Relaxed structures from a DFT study of the reaction O-H* + SiMe2(NMe2)2 → O-SiMe2(NMe2)* + HNMe2 (first ligand exchange) on hydroxylated monoclinic HfO2(-111), with 2.3 terminal OH and 2.3 bridging OH per nm²

They can include metastable forms and reference structures, such as a clean host or a free molecule. Learned potentials proposed many of the starting structures, and made any amorphous part.

A slab (C4H23Hf36NO78Si), relaxed in r2SCAN+rVV10 with the first 45 atoms held:
143
Lattice="11.8704 0 0 -4.9449 11.0328 0 0 0 30" pbc="T T F"
H 5.751 0.775 6.004
H 0.148 4.439 6
H 6.411 8.122 6.001
O 6.536 0.742 6.556
O 0.933 4.409 6.553
O 7.196 8.091 6.554
H 7.313 2.317 6.789
H 1.708 5.995 6.787
H -3.897 9.674 6.787
O 7.827 3.063 7.194
O 2.221 6.74 7.193
O -3.384 10.418 7.194
O 10.59 0.437 7.717
O 4.985 4.115 7.717
O -0.62 7.793 7.717
O 4.18 0.523 7.891
O -1.425 4.201 7.891
O 4.84 7.878 7.891
O 1.743 1.992 8.309
Hf 9.5 2.307 8.263
O 8.008 5.67 8.308
Hf 3.895 5.984 8.263
O 2.403 9.348 8.307
Hf -1.71 9.662 8.263
Hf 6.26 0.164 8.485
O 8.253 0.694 8.528
Hf 3.756 2.563 8.468
Hf 0.655 3.841 8.484
O 2.648 4.372 8.528
Hf -1.849 6.241 8.467
Hf 6.92 7.519 8.484
O -2.957 8.05 8.527
Hf 4.416 9.918 8.467
Hf 0.508 0.409 8.787
Hf 6.774 4.087 8.787
Hf 1.168 7.764 8.787
O 5.817 2.115 9.188
O 0.213 5.793 9.187
O 6.478 9.47 9.187
O -0.555 2.245 9.378
O 5.71 5.923 9.378
O 0.105 9.6 9.378
O 8.502 3.201 9.729
O 2.897 6.879 9.728
O -2.708 10.556 9.728
O 3.702 2.77 10.434
O -1.908 6.451 10.433
O 4.363 10.123 10.433
O 6.612 0.15 10.795
O 1.011 3.827 10.783
O 7.277 7.505 10.79
O 0.206 0.299 10.941
O 6.471 3.976 10.939
O 0.864 7.658 10.946
Hf 5.492 1.974 11.296
Hf -0.112 5.655 11.288
Hf 6.155 9.331 11.291
Hf -0.267 2.279 11.539
Hf 5.997 5.955 11.546
O 4.222 0.413 11.606
O -1.385 4.09 11.597
O 4.887 7.766 11.607
Hf 0.385 9.641 11.595
O 9.627 1.676 11.686
Hf 8.512 3.491 11.747
O 4.026 5.358 11.681
Hf 2.905 7.175 11.747
O -1.588 9.035 11.694
Hf -2.69 10.852 11.754
Hf 8.359 0.116 11.982
Hf 2.76 3.799 11.98
Hf -2.852 7.472 11.991
O 1.777 1.796 12.347
O 2.434 9.152 12.348
O 8.035 5.466 12.353
O 7.23 1.952 12.513
O 1.632 5.631 12.5
O -3.97 9.314 12.511
O -1.068 6.666 12.834
O 5.203 10.323 12.847
O 4.554 2.993 12.851
O -0.272 2.57 13.558
O 5.998 6.232 13.583
O 0.382 9.916 13.622
O 8.802 3.523 13.916
O 3.214 7.196 13.908
O -2.374 10.902 13.956
O 2.438 3.673 14.073
O -3.211 7.322 14.099
O 3.102 11.028 14.076
Hf 1.48 1.7 14.485
Hf 7.749 5.35 14.496
Hf 2.123 9.044 14.487
O 0.006 5.062 14.742
O 5.582 1.398 14.832
Hf 7.584 1.925 14.8
Hf 4.497 3.21 14.813
Hf 1.996 5.61 14.799
Hf -1.102 6.871 14.789
O 6.297 8.751 14.842
Hf -3.583 9.314 14.778
Hf 5.164 10.569 14.8
O 0.226 0.134 14.887
Hf -1.256 3.468 15.028
O 6.509 3.776 14.995
Hf 5.002 7.157 15.034
O 0.919 7.443 15.011
Hf -0.626 10.816 15.223
O -1.51 8.848 15.267
O 9.671 1.573 15.409
O 4.066 5.26 15.423
O 3.239 1.701 15.596
O -2.342 5.33 15.577
O 3.935 9.012 15.555
O 0.425 2.734 16.082
O 6.678 6.352 16.131
O 1.216 10.102 16.062
H 0.941 3.496 16.467
H 1.731 10.859 16.454
H 7.199 7.005 16.618
O 1.71 5.002 16.732
O 7.363 1.35 16.758
O -3.668 9.342 16.787
H 8.2 1.306 17.228
H 2.518 4.948 17.249
H 1.202 1.437 17.685
H -0.83 8.345 17.673
N -1.227 10.429 17.654
H 0.588 9.357 17.927
Si -2.989 10.101 18.038
H 5.29 0.746 18.113
H 3.675 1.475 18.051
C -0.466 9.251 18.159
C 4.235 0.595 18.36
C 1.122 0.671 18.453
H 0.055 0.469 18.588
H -0.59 9.149 19.24
H 4.157 0.484 19.449
H 1.499 1.079 19.394
H -2.761 7.989 19.369
C -3.129 9.002 19.54
H 7.679 8.93 19.79
H -2.619 9.406 20.418

A slab (C4H23Hf36NO78Si), relaxed in r2SCAN+rVV10 with the first 45 atoms held:
143
Lattice="11.8704 0 0 -4.9449 11.0328 0 0 0 30" pbc="T T F"
H 5.751 0.775 6.004
H 0.148 4.439 6
H 6.411 8.122 6.001
O 6.536 0.742 6.556
O 0.933 4.409 6.553
O 7.196 8.091 6.554
H 7.313 2.317 6.789
H 1.708 5.995 6.787
H -3.897 9.674 6.787
O 7.827 3.063 7.194
O 2.221 6.74 7.193
O -3.384 10.418 7.194
O 10.59 0.437 7.717
O 4.985 4.115 7.717
O -0.62 7.793 7.717
O 4.18 0.523 7.891
O -1.425 4.201 7.891
O 4.84 7.878 7.891
O 1.743 1.992 8.309
Hf 9.5 2.307 8.263
O 8.008 5.67 8.308
Hf 3.895 5.984 8.263
O 2.403 9.348 8.307
Hf -1.71 9.662 8.263
Hf 6.26 0.164 8.485
O 8.253 0.694 8.528
Hf 3.756 2.563 8.468
Hf 0.655 3.841 8.484
O 2.648 4.372 8.528
Hf -1.849 6.241 8.467
Hf 6.92 7.519 8.484
O -2.957 8.05 8.527
Hf 4.416 9.918 8.467
Hf 0.508 0.409 8.787
Hf 6.774 4.087 8.787
Hf 1.168 7.764 8.787
O 5.817 2.115 9.188
O 0.213 5.793 9.187
O 6.478 9.47 9.187
O -0.555 2.245 9.378
O 5.71 5.923 9.378
O 0.105 9.6 9.378
O 8.502 3.201 9.729
O 2.897 6.879 9.728
O -2.708 10.556 9.728
O 3.708 2.783 10.426
O -1.907 6.454 10.432
O 4.367 10.13 10.442
O 6.624 0.138 10.799
O 1.009 3.839 10.774
O 7.281 7.527 10.809
O 0.199 0.291 10.946
O 6.468 3.98 10.944
O 0.864 7.662 10.945
Hf 5.502 1.974 11.287
Hf -0.111 5.655 11.281
Hf 6.153 9.336 11.296
Hf -0.272 2.285 11.534
O 4.223 0.414 11.555
O -1.39 4.085 11.581
Hf 5.997 5.971 11.58
O 4.882 7.769 11.582
Hf 0.376 9.641 11.594
O 9.63 1.66 11.706
Hf 8.508 3.482 11.75
O 4.036 5.365 11.713
O -1.598 9.038 11.691
Hf -2.689 10.872 11.734
Hf 2.91 7.181 11.759
Hf 8.351 0.107 12.005
Hf 2.759 3.807 11.96
Hf -2.846 7.47 11.999
O 1.771 1.822 12.309
O 8.031 5.463 12.337
O 2.415 9.145 12.377
O 7.226 1.944 12.512
O 1.635 5.643 12.498
O -3.97 9.326 12.573
O 4.546 2.968 12.833
O -1.067 6.647 12.828
O 5.188 10.264 12.884
O -0.255 2.591 13.548
O 6.023 6.329 13.622
O 0.364 9.942 13.627
O -2.329 10.952 13.839
O 8.815 3.515 13.912
O 3.235 7.207 13.946
O 2.45 3.691 14.046
O -3.205 7.317 14.093
O 3.065 11.026 14.102
Hf 1.493 1.725 14.457
Hf 7.766 5.351 14.471
Hf 2.093 9.044 14.504
O 0.023 5.032 14.735
Hf -3.519 9.373 14.735
O 0.245 0.143 14.806
Hf 7.587 1.921 14.827
Hf 4.506 3.223 14.784
Hf 2.006 5.607 14.792
Hf -1.1 6.828 14.783
Hf 5.174 10.59 14.825
O 5.57 1.384 14.896
O 6.506 3.767 14.934
Hf -1.25 3.448 15.037
O 0.92 7.422 15.011
Hf 5.005 7.192 15.165
O -1.499 8.789 15.189
O 6.405 8.804 15.163
Hf -0.719 10.822 15.189
O 9.688 1.538 15.36
O 4.077 5.263 15.459
O 3.917 9.045 15.523
O 3.241 1.764 15.575
O -2.326 5.294 15.58
O 0.422 2.667 16.091
O 6.796 6.239 16.096
O 1.057 10.025 16.164
H 0.94 3.435 16.469
O -2.623 10.408 16.452
H 1.61 10.72 16.565
O 1.695 4.92 16.706
H 1.877 0.137 16.84
O 7.477 1.615 16.827
H 2.512 4.791 17.191
H 6.639 1.82 17.25
H 6.25 9.174 17.618
Si 6.546 6.31 17.698
N 5.11 7.388 17.666
H 5.286 4.198 17.86
H 3.016 7.47 17.935
H 4.51 9.396 17.878
H 3.732 5.864 18.136
H -3.557 8.013 18.102
C 5.372 8.77 18.118
H 6.99 3.983 18.267
C 3.879 6.922 18.323
C 6.127 4.643 18.397
H 8.837 6.378 18.5
C 7.996 7.075 18.564
H 5.535 8.8 19.201
H 3.924 7.081 19.407
H 5.881 4.674 19.461
H 7.803 7.266 19.622

A slab (C4H23Hf36NO78Si), relaxed in r2SCAN+rVV10 with the first 45 atoms held:
143
Lattice="11.8704 0 0 -4.9449 11.0328 0 0 0 30" pbc="T T F"
H 5.751 0.775 6.004
H 0.148 4.439 6
H 6.411 8.122 6.001
O 6.536 0.742 6.556
O 0.933 4.409 6.553
O 7.196 8.091 6.554
H 7.313 2.317 6.789
H 1.708 5.995 6.787
H -3.897 9.674 6.787
O 7.827 3.063 7.194
O 2.221 6.74 7.193
O -3.384 10.418 7.194
O 10.59 0.437 7.717
O 4.985 4.115 7.717
O -0.62 7.793 7.717
O 4.18 0.523 7.891
O -1.425 4.201 7.891
O 4.84 7.878 7.891
O 1.743 1.992 8.309
Hf 9.5 2.307 8.263
O 8.008 5.67 8.308
Hf 3.895 5.984 8.263
O 2.403 9.348 8.307
Hf -1.71 9.662 8.263
Hf 6.26 0.164 8.485
O 8.253 0.694 8.528
Hf 3.756 2.563 8.468
Hf 0.655 3.841 8.484
O 2.648 4.372 8.528
Hf -1.849 6.241 8.467
Hf 6.92 7.519 8.484
O -2.957 8.05 8.527
Hf 4.416 9.918 8.467
Hf 0.508 0.409 8.787
Hf 6.774 4.087 8.787
Hf 1.168 7.764 8.787
O 5.817 2.116 9.188
O 0.213 5.793 9.187
O 6.478 9.47 9.187
O -0.556 2.245 9.378
O 5.71 5.923 9.378
O 0.104 9.6 9.378
O 8.502 3.201 9.728
O 2.897 6.879 9.728
O -2.708 10.556 9.728
O 3.7 2.767 10.432
O -1.908 6.447 10.433
O 4.363 10.122 10.436
O 6.614 0.148 10.792
O 1.007 3.827 10.782
O 7.277 7.505 10.792
O 0.206 0.296 10.94
O 6.47 3.975 10.937
O 0.863 7.66 10.945
Hf 5.495 1.974 11.292
Hf -0.113 5.655 11.291
Hf 6.153 9.333 11.294
Hf -0.269 2.277 11.539
Hf 5.998 5.954 11.545
O 4.219 0.415 11.603
O -1.382 4.087 11.608
O 4.888 7.768 11.614
Hf 0.387 9.641 11.59
O 9.626 1.674 11.677
O 4.023 5.362 11.675
Hf 2.904 7.178 11.749
O -1.587 9.035 11.697
Hf 8.511 3.486 11.751
Hf -2.69 10.853 11.752
Hf 8.358 0.115 11.989
Hf 2.757 3.803 11.973
Hf -2.848 7.466 11.992
O 1.77 1.799 12.344
O 8.033 5.461 12.352
O 2.435 9.153 12.354
O 7.23 1.946 12.511
O 1.63 5.635 12.494
O -3.969 9.309 12.517
O 4.558 3.005 12.839
O -1.067 6.659 12.842
O 5.215 10.344 12.855
O -0.283 2.535 13.57
O 5.988 6.216 13.581
O 0.398 9.944 13.61
O 8.803 3.508 13.917
O 3.209 7.2 13.913
O -2.4 10.913 13.946
O 2.428 3.681 14.06
O -3.209 7.308 14.092
O 3.1 11.022 14.087
Hf 1.472 1.698 14.487
Hf 7.744 5.345 14.498
Hf 2.115 9.047 14.497
O 0.001 5.052 14.748
O 5.593 1.397 14.817
Hf 7.584 1.916 14.818
Hf 4.505 3.23 14.793
Hf 1.988 5.608 14.797
Hf -1.108 6.867 14.803
O 6.283 8.748 14.811
Hf -3.594 9.292 14.766
Hf 5.163 10.565 14.815
O 0.249 0.102 14.995
Hf -1.261 3.456 15.037
O 6.515 3.774 15.011
Hf 5.001 7.151 15.033
O 0.91 7.441 14.984
O -1.505 8.88 15.204
Hf -0.639 10.846 15.179
O 9.671 1.564 15.426
O 4.064 5.258 15.419
O 3.261 1.733 15.531
O -2.349 5.307 15.571
O 3.928 9.017 15.564
O 0.423 2.712 16.102
O 6.689 6.378 16.119
O 1.129 10.043 16.104
H 0.937 3.47 16.488
H 7.214 7.088 16.53
H 1.648 10.784 16.51
O 1.711 5.016 16.733
O 7.341 1.327 16.762
O -3.624 8.889 16.768
H -0.24 7.855 17.219
H 8.164 1.287 17.256
H 2.519 4.976 17.252
H 1.49 0.549 17.375
H -1.603 6.701 17.444
N -1.57 10.599 17.579
H 2.837 1.611 17.784
C -1.132 7.625 17.809
Si -2.403 9.003 17.833
C 2.406 0.629 17.962
H 5.077 0.642 18.258
H 0.292 9.92 18.35
C -0.402 10.746 18.483
H -0.789 7.384 18.819
H 2.147 0.543 19.023
C -3.164 8.983 19.539
H -0.726 10.788 19.53
H -4.024 9.649 19.621
H -3.52 7.967 19.736
H -2.455 9.233 20.332

A slab (C4H23Hf36NO78Si), relaxed in r2SCAN+rVV10 with the first 45 atoms held:
143
Lattice="11.8704 0 0 -4.9449 11.0328 0 0 0 30" pbc="T T F"
H 5.751 0.775 6.004
H 0.148 4.439 6
H 6.411 8.122 6.001
O 6.536 0.742 6.556
O 0.933 4.409 6.553
O 7.196 8.091 6.554
H 7.313 2.317 6.789
H 1.708 5.995 6.787
H -3.897 9.674 6.787
O 7.827 3.063 7.194
O 2.221 6.74 7.193
O -3.384 10.418 7.194
O 10.59 0.437 7.717
O 4.985 4.115 7.717
O -0.62 7.793 7.717
O 4.18 0.523 7.891
O -1.425 4.201 7.891
O 4.84 7.878 7.891
O 1.743 1.992 8.309
Hf 9.5 2.307 8.263
O 8.008 5.67 8.308
Hf 3.895 5.984 8.263
O 2.403 9.348 8.307
Hf -1.71 9.662 8.263
Hf 6.26 0.164 8.485
O 8.253 0.694 8.528
Hf 3.756 2.563 8.468
Hf 0.655 3.841 8.484
O 2.648 4.372 8.528
Hf -1.849 6.241 8.467
Hf 6.92 7.519 8.484
O -2.957 8.05 8.527
Hf 4.416 9.918 8.467
Hf 0.508 0.409 8.787
Hf 6.774 4.087 8.787
Hf 1.168 7.764 8.787
O 5.817 2.116 9.188
O 0.213 5.793 9.187
O 6.478 9.47 9.187
O -0.556 2.245 9.378
O 5.71 5.923 9.378
O 0.104 9.6 9.378
O 8.502 3.201 9.728
O 2.897 6.879 9.728
O -2.708 10.556 9.728
O 3.7 2.771 10.434
O -1.906 6.457 10.437
O 4.361 10.124 10.433
O 6.614 0.145 10.784
O 1.008 3.83 10.785
O 7.279 7.503 10.789
O 0.204 0.299 10.94
O 6.472 3.979 10.94
O 0.865 7.655 10.939
Hf 5.491 1.976 11.295
Hf -0.117 5.658 11.295
Hf 6.156 9.33 11.294
Hf -0.267 2.28 11.544
Hf 6.001 5.957 11.547
Hf 0.393 9.632 11.546
O 4.223 0.413 11.612
O -1.384 4.092 11.602
O 4.887 7.766 11.606
O 9.63 1.677 11.69
O 4.025 5.36 11.686
O -1.583 9.038 11.691
Hf 8.512 3.496 11.752
Hf 2.909 7.173 11.753
Hf -2.701 10.85 11.753
Hf 8.36 0.113 11.983
Hf 2.755 3.799 11.983
Hf -2.852 7.477 12.005
O 1.772 1.798 12.349
O 8.036 5.475 12.36
O 2.436 9.144 12.355
O 7.237 1.948 12.498
O 1.63 5.633 12.506
O -3.975 9.306 12.51
O 4.548 3.001 12.844
O 5.2 10.33 12.848
O -1.063 6.674 12.855
O -0.269 2.57 13.569
O 5.997 6.242 13.582
O 0.409 9.918 13.57
O 8.811 3.523 13.919
O 3.213 7.203 13.927
O -2.404 10.894 13.925
O 2.429 3.665 14.079
O -3.189 7.344 14.118
O 3.09 11.015 14.083
Hf 1.477 1.697 14.503
Hf 7.743 5.358 14.517
Hf 2.139 9.035 14.511
O 5.601 1.391 14.745
Hf 7.594 1.926 14.799
Hf 4.498 3.211 14.806
O -0.004 5.071 14.763
Hf 1.99 5.608 14.807
Hf -1.107 6.888 14.817
O 6.277 8.76 14.831
Hf -3.6 9.319 14.832
Hf 5.158 10.57 14.804
O 0.223 0.128 14.91
Hf -1.255 3.467 15.038
O 6.51 3.758 14.977
O 0.913 7.452 15.001
Hf -0.592 10.825 15.029
Hf 5.02 7.143 15.051
O -1.503 8.907 15.319
O 9.667 1.568 15.412
O 4.053 5.242 15.416
O 3.269 1.671 15.573
O -2.347 5.325 15.588
O 3.92 9.022 15.582
O 0.421 2.709 16.104
O 6.663 6.309 16.078
O 1.075 10.065 16.11
H 0.936 3.46 16.501
H 1.591 10.816 16.504
O 7.312 1.349 16.736
O 1.704 5.017 16.741
O -3.706 9.284 16.823
H 7.026 6.682 16.951
H 8.12 1.296 17.253
H 2.509 4.958 17.263
H -1.852 6.695 17.626
H -0.965 8.227 17.824
H 5.755 8.75 17.79
C -1.77 7.608 18.229
Si -3.372 8.564 18.225
H 5.113 7.155 18.251
N 7.201 7.375 18.443
C 5.852 7.929 18.505
H 6.639 5.49 19.178
H -1.473 7.298 19.235
H 8.364 5.846 19.294
C 7.369 6.278 19.391
H 5.593 8.308 19.502
H -2.578 10.537 19.476
C -3.395 9.822 19.598
H -4.327 10.392 19.591
H 7.225 6.597 20.432
H -3.285 9.359 20.582
